Relaxed structures: P4/nmm BiOF(001) on F-43m ZnS(100)

2 cells of BiOF(001) on 2 of ZnS(100), with [1-10] along [001]; the film is strained by +1.8% and +1.8% in the plane and −1.8% along its normal. The learned potential PET-MAD placed the film on the substrate, for up to three pairs of terminations. DFT then relaxed up to 6 Å on each side of the interface, with the rest of the substrate held and the rest of the film rigid, and the same atoms of each slab alone.

The interface (12 Bi, 12 F, 12 O, 14 S and 14 Zn atoms), relaxed in r2SCAN+rVV10:
64
Lattice="3.7975 3.7975 0 -3.7975 3.7975 0 0 0 50.4" pbc="T T F"
Zn 1.893 1.901 7.572
S -0.215 1.901 7.772
S 0.205 5.699 7.768
Zn -0.002 0.001 9.159
Zn -0.002 3.801 9.159
S -1.901 3.815 10.511
S 1.896 3.783 10.509
Zn -1.898 1.899 11.849
Zn 1.899 1.901 11.871
S 0 1.899 13.193
S 0 5.696 13.193
Zn 0 0 14.536
Zn 0 3.797 14.536
S -1.899 3.798 15.878
S 1.899 3.797 15.878
Zn -1.899 1.899 17.221
Zn 1.899 1.899 17.221
S 0 1.899 18.563
S 0 5.696 18.563
Zn -3.794 3.797 19.914
Zn 0.002 3.798 19.895
S -1.881 3.797 21.248
S 1.888 3.797 21.247
Zn -1.894 1.897 22.599
Zn -1.894 5.697 22.599
S 0.006 1.69 23.961
S 0.006 5.905 23.961
Zn -0.001 3.798 24.476
F 1.438 3.798 26.238
F -1.364 3.798 26.253
Bi 0.059 1.984 27.228
Bi 0.06 5.613 27.228
O -1.841 1.898 28.487
O -3.739 3.798 28.474
O -1.841 5.699 28.487
O 0.056 3.798 28.554
Bi -1.923 3.798 29.768
Bi 2.044 3.798 29.772
F 0.053 1.684 30.648
F 0.052 5.912 30.647
F -1.84 3.8 32.459
F 1.958 3.8 32.459
Bi 0.06 1.9 33.313
Bi 0.06 5.697 33.313
O -1.839 1.9 34.585
O -3.738 3.798 34.583
O 0.06 3.798 34.583
O -1.839 5.698 34.585
Bi -1.839 3.799 35.854
Bi 1.959 3.799 35.854
F 0.059 1.899 36.71
F 0.059 5.697 36.71
F -1.675 3.862 38.514
F 2.122 3.862 38.514
Bi -0.07 1.85 39.401
Bi -0.07 5.648 39.401
O -1.883 1.888 40.662
O -3.783 3.785 40.67
O 0.015 3.785 40.67
O -1.883 5.686 40.662
Bi -2.031 3.673 41.956
Bi 1.767 3.672 41.956
F 0.295 2.065 42.799
F 0.295 5.863 42.799

The strained slab of P4/nmm BiOF(001) alone (12 Bi, 12 F and 12 O atoms), relaxed in r2SCAN+rVV10:
36
Lattice="3.7975 3.7975 0 -3.7975 3.7975 0 0 0 30.24" pbc="T T F"
F -1.438 3.846 6.922
F 1.561 3.842 6.922
Bi 0.062 5.526 7.737
Bi 0.063 2.027 7.772
O -1.838 1.906 9.02
O -3.735 3.817 8.979
O -1.835 5.704 9.02
O 0.062 3.798 9.099
Bi -1.96 3.797 10.298
Bi 2.085 3.799 10.299
F 0.059 1.64 11.183
F 0.065 5.984 11.174
F -1.833 3.797 13.008
F 1.964 3.797 13.008
Bi 0.067 1.897 13.862
Bi 0.067 5.695 13.862
O -1.832 1.898 15.134
O -3.731 3.796 15.132
O 0.067 3.796 15.132
O -1.832 5.695 15.134
Bi -1.832 3.796 16.403
Bi 1.965 3.796 16.403
F 0.066 1.897 17.259
F 0.066 5.694 17.259
F -1.668 3.859 19.064
F 2.129 3.859 19.064
Bi -0.063 1.847 19.95
Bi -0.064 5.645 19.95
O -1.876 1.886 21.211
O -3.776 3.783 21.219
O 0.021 3.783 21.219
O -1.876 5.683 21.211
Bi -2.024 3.67 22.506
Bi 1.773 3.67 22.506
F 0.302 2.063 23.348
F 0.302 5.86 23.348

The interface (12 Bi, 12 F, 12 O, 14 S and 14 Zn atoms), relaxed in r2SCAN+rVV10:
64
Lattice="3.7975 3.7975 0 -3.7975 3.7975 0 0 0 50.4" pbc="T T F"
S -0.004 1.899 6.996
Zn -0.004 0.452 8.606
Zn -0.002 3.349 8.604
S -1.901 3.801 9.867
S 1.893 3.801 9.869
Zn -1.876 5.699 11.222
Zn 1.87 5.699 11.223
S -0.003 1.899 12.549
S -0.003 5.697 12.578
Zn 0 0 13.904
Zn 0 3.797 13.904
S -1.899 3.798 15.247
S 1.899 3.797 15.247
Zn -1.899 1.899 16.59
Zn 1.899 1.899 16.59
S 0 1.899 17.932
S 0 5.696 17.932
Zn 0 0 19.275
Zn 0 3.797 19.275
S -1.886 3.786 20.614
S 1.89 3.807 20.616
Zn 1.897 1.898 21.934
Zn -1.877 1.898 21.985
S 0.036 1.785 23.308
S -0.013 5.788 23.278
Zn 0.02 3.791 24.36
Zn -0.036 7.539 24.838
F 1.777 4.019 25.168
S -1.595 3.7 25.973
F 3.224 3.318 26.951
Bi 1.159 1.766 27.826
Bi 1.045 5.596 27.758
O -0.845 1.749 29.042
O -2.71 3.637 29.03
O -0.842 5.504 29.084
O 1.075 3.63 29.165
Bi -0.807 3.594 30.354
Bi 2.947 3.75 30.366
F 0.819 1.698 31.227
F 1.304 5.42 31.242
F -0.84 3.625 33.051
F 2.957 3.625 33.051
Bi 1.06 1.726 33.906
Bi 1.06 5.523 33.906
O -0.839 1.726 35.178
O -2.738 3.624 35.176
O 1.06 3.624 35.176
O -0.839 5.524 35.178
Bi -0.839 3.625 36.447
Bi 2.958 3.625 36.447
F 1.059 1.725 37.303
F 1.059 5.523 37.303
F -0.675 3.687 39.107
F 3.122 3.687 39.107
Bi 0.929 1.676 39.994
Bi 0.93 5.473 39.994
O -0.883 1.714 41.255
O -2.783 3.611 41.263
O 1.014 3.611 41.263
O -0.883 5.512 41.255
Bi -1.031 3.498 42.549
Bi 2.766 3.498 42.549
F 1.295 1.891 43.391
F 1.295 5.689 43.391
